Relaxed surfaces of MgFeIr2 (Fm-3m)

Miller indices refer to the conventional cell with roughly a = 6.1 Å. A slab's termination, or an adsorbate's site, needn't be the most stable one. Unless it was free, the lattice is the bulk crystal's, which may come from another functional.

A (110) slab (5 Fe, 10 Ir and 5 Mg atoms, net moment 21.5 μB), relaxed in r2SCAN:
20
Lattice="4.2887 0 0 0 6.0652 0 0 0 22.8975" pbc="T T F"
Mg 0 0 6.793
Ir 2.144 1.588 7.283
Fe 0 3.033 7.256
Ir 2.144 4.477 7.283
Fe 2.144 0 9.257
Ir 0 1.476 9.281
Ir 0 4.59 9.281
Mg 2.144 3.033 9.392
Mg 0 0 11.449
Ir 2.144 1.483 11.449
Fe 0 3.033 11.449
Ir 2.144 4.583 11.449
Mg 2.144 3.033 13.505
Fe 2.144 0 13.641
Ir 0 1.476 13.616
Ir 0 4.59 13.616
Ir 2.144 1.588 15.614
Fe 0 3.033 15.641
Ir 2.144 4.477 15.614
Mg 0 0 16.105

A (331) slab (16 Fe, 32 Ir and 16 Mg atoms, net moment 70.2 μB), relaxed in r2SCAN:
64
Lattice="8.5775 0 0 2.1444 9.3471 0 0 0 25.4516" pbc="T T F"
Mg 0.007 0.029 7.106
Ir 4.286 7.782 7.72
Ir 8.586 7.792 7.714
Fe 2.14 6.428 7.983
Fe 6.44 6.359 8.002
Mg 2.162 3.347 8.176
Mg 6.418 3.355 8.158
Ir 4.279 5.007 8.327
Ir 8.592 4.969 8.327
Ir 8.574 1.973 8.936
Ir 4.292 1.933 8.995
Fe 2.121 0.526 9.234
Fe 6.457 0.525 9.227
Ir 6.432 8.467 9.453
Ir 2.144 8.389 9.614
Mg 4.312 6.906 10.064
Mg 8.553 6.898 10.053
Ir 6.431 5.338 10.292
Ir 2.144 5.36 10.288
Fe 4.282 3.906 10.594
Fe 8.583 3.92 10.608
Ir 2.146 2.491 10.947
Ir 6.431 2.493 10.937
Mg 8.576 1.01 11.35
Mg 4.29 0.98 11.36
Ir 4.281 8.893 11.691
Ir 8.585 8.885 11.685
Fe 2.144 7.353 12.041
Fe 6.434 7.369 12.008
Ir 4.295 5.88 12.4
Ir 8.571 5.878 12.401
Mg 2.147 4.435 12.72
Mg 6.431 4.42 12.732
Ir 4.282 2.975 13.051
Ir 8.584 2.977 13.05
Fe 2.144 1.486 13.443
Fe 6.434 1.502 13.411
Ir 2.137 9.317 13.766
Ir 6.441 9.309 13.761
Mg 8.579 7.845 14.102
Mg 4.288 7.876 14.092
Ir 2.147 6.363 14.514
Ir 6.431 6.365 14.505
Fe 8.572 4.935 14.843
Fe 4.295 4.949 14.857
Ir 2.147 3.517 15.16
Ir 6.433 3.495 15.163
Mg 4.265 1.949 15.387
Mg 8.602 1.957 15.398
Ir 6.433 0.466 15.837
Ir 2.146 0.388 15.999
Fe 2.121 8.33 16.224
Fe 6.457 8.329 16.217
Ir 4.286 6.922 16.457
Ir 8.581 6.882 16.515
Ir 4.299 3.849 17.124
Ir 8.563 3.887 17.125
Mg 2.16 5.5 17.293
Mg 6.416 5.508 17.275
Fe 2.137 2.496 17.45
Fe 6.438 2.427 17.469
Ir 4.291 1.073 17.732
Ir 8.569 1.064 17.737
Mg 8.571 8.826 18.346

A (210) slab (16 Fe, 32 Ir and 16 Mg atoms, net moment 70.9 μB), relaxed in r2SCAN:
64
Lattice="6.0652 0 0 0 13.5622 0 0 0 25.1698" pbc="T T F"
Mg 0 13.558 7.053
Fe 3.033 13.335 7.352
Ir 1.48 11.528 7.998
Ir 4.585 11.528 7.998
Ir 1.377 4.94 8.091
Ir 4.688 4.94 8.091
Mg 0 9.267 8.113
Mg 3.033 2.822 8.203
Fe 3.033 9.5 8.549
Fe 0 2.798 8.609
Ir 1.524 0.768 9.102
Ir 4.541 0.768 9.102
Ir 1.597 7.395 9.153
Ir 4.469 7.395 9.153
Fe 3.033 5.405 9.95
Fe 0 12.258 9.899
Mg 3.033 12.242 9.953
Mg 0 5.474 10.119
Ir 1.547 3.374 10.54
Ir 4.518 3.374 10.54
Ir 1.468 10.136 10.47
Ir 4.597 10.136 10.47
Fe 0 8.107 11.074
Mg 0 1.34 11.192
Fe 3.033 1.353 11.192
Mg 3.033 8.135 11.169
Ir 1.556 6.126 12.031
Ir 4.51 6.126 12.031
Ir 1.513 12.896 11.955
Ir 4.552 12.896 11.955
Fe 3.033 10.836 12.538
Mg 0 10.858 12.547
Fe 0 4.083 12.632
Mg 3.033 4.061 12.622
Ir 1.477 8.793 13.139
Ir 4.588 8.793 13.139
Ir 1.52 2.023 13.215
Ir 4.545 2.023 13.215
Fe 0 0.003 13.978
Mg 3.033 0.016 13.978
Mg 0 6.783 14.001
Fe 3.033 6.812 14.095
Ir 1.485 11.544 14.63
Ir 4.58 11.544 14.63
Ir 1.565 4.783 14.699
Ir 4.5 4.783 14.699
Mg 3.033 9.445 15.051
Mg 0 2.677 15.217
Fe 0 9.514 15.22
Fe 3.033 2.66 15.27
Ir 1.436 7.523 16.017
Ir 4.629 7.523 16.017
Ir 1.509 0.588 16.068
Ir 4.557 0.588 16.068
Fe 0 5.418 16.621
Fe 3.033 12.12 16.561
Mg 0 12.096 16.967
Mg 3.033 5.651 17.057
Ir 1.656 9.978 17.078
Ir 4.41 9.978 17.078
Ir 1.553 3.39 17.172
Ir 4.512 3.39 17.172
Fe 0 1.583 17.818
Mg 3.033 1.36 18.117

A (311) slab (12 Fe, 24 Ir and 12 Mg atoms, net moment 52.1 μB), relaxed in r2SCAN:
48
Lattice="7.4283 0 0 2.4761 8.2123 0 0 0 25.2924" pbc="T T F"
Mg 0.223 0.146 6.953
Ir 8.477 4.383 7.603
Ir 5.151 0.709 7.927
Fe 2.664 1.39 8.147
Fe 3.402 5.53 8.243
Ir 8.673 6.671 8.388
Ir 7.659 2.212 8.552
Mg 6.06 6.837 8.603
Mg 5.149 3.199 8.664
Ir 3.742 7.825 9.35
Ir 2.586 3.528 9.466
Fe 7.431 4.508 9.879
Fe 6.276 0.446 10.07
Ir 3.794 1.107 10.335
Ir 4.904 5.218 10.312
Mg 2.41 5.979 10.756
Mg 1.26 1.799 10.902
Ir 6.181 2.676 11.241
Ir 7.379 6.727 11.213
Fe 4.985 7.481 11.698
Fe 3.732 3.326 11.753
Ir 8.638 4.121 12.143
Ir 2.509 8.174 12.26
Mg 6.161 4.876 12.636
Mg 4.981 0.723 12.657
Ir 3.681 5.638 13.033
Ir 2.505 1.478 13.15
Fe 7.411 2.273 13.539
Fe 8.634 6.331 13.594
Ir 4.961 2.923 14.051
Ir 6.24 7.084 14.08
Mg 2.454 3.8 14.391
Mg 3.781 7.832 14.537
Ir 6.239 0.382 14.98
Ir 7.348 4.492 14.957
Fe 4.867 5.153 15.222
Fe 3.711 1.091 15.414
Ir 1.128 2.072 15.826
Ir 2.448 5.987 15.943
Mg 5.994 2.4 16.629
Ir 3.484 3.388 16.74
Mg 7.559 6.975 16.689
Ir 4.946 7.141 16.905
Fe 0.313 0.069 17.049
Fe 8.478 4.21 17.145
Ir 5.992 4.891 17.366
Ir 2.666 1.216 17.689
Mg 3.491 5.453 18.339
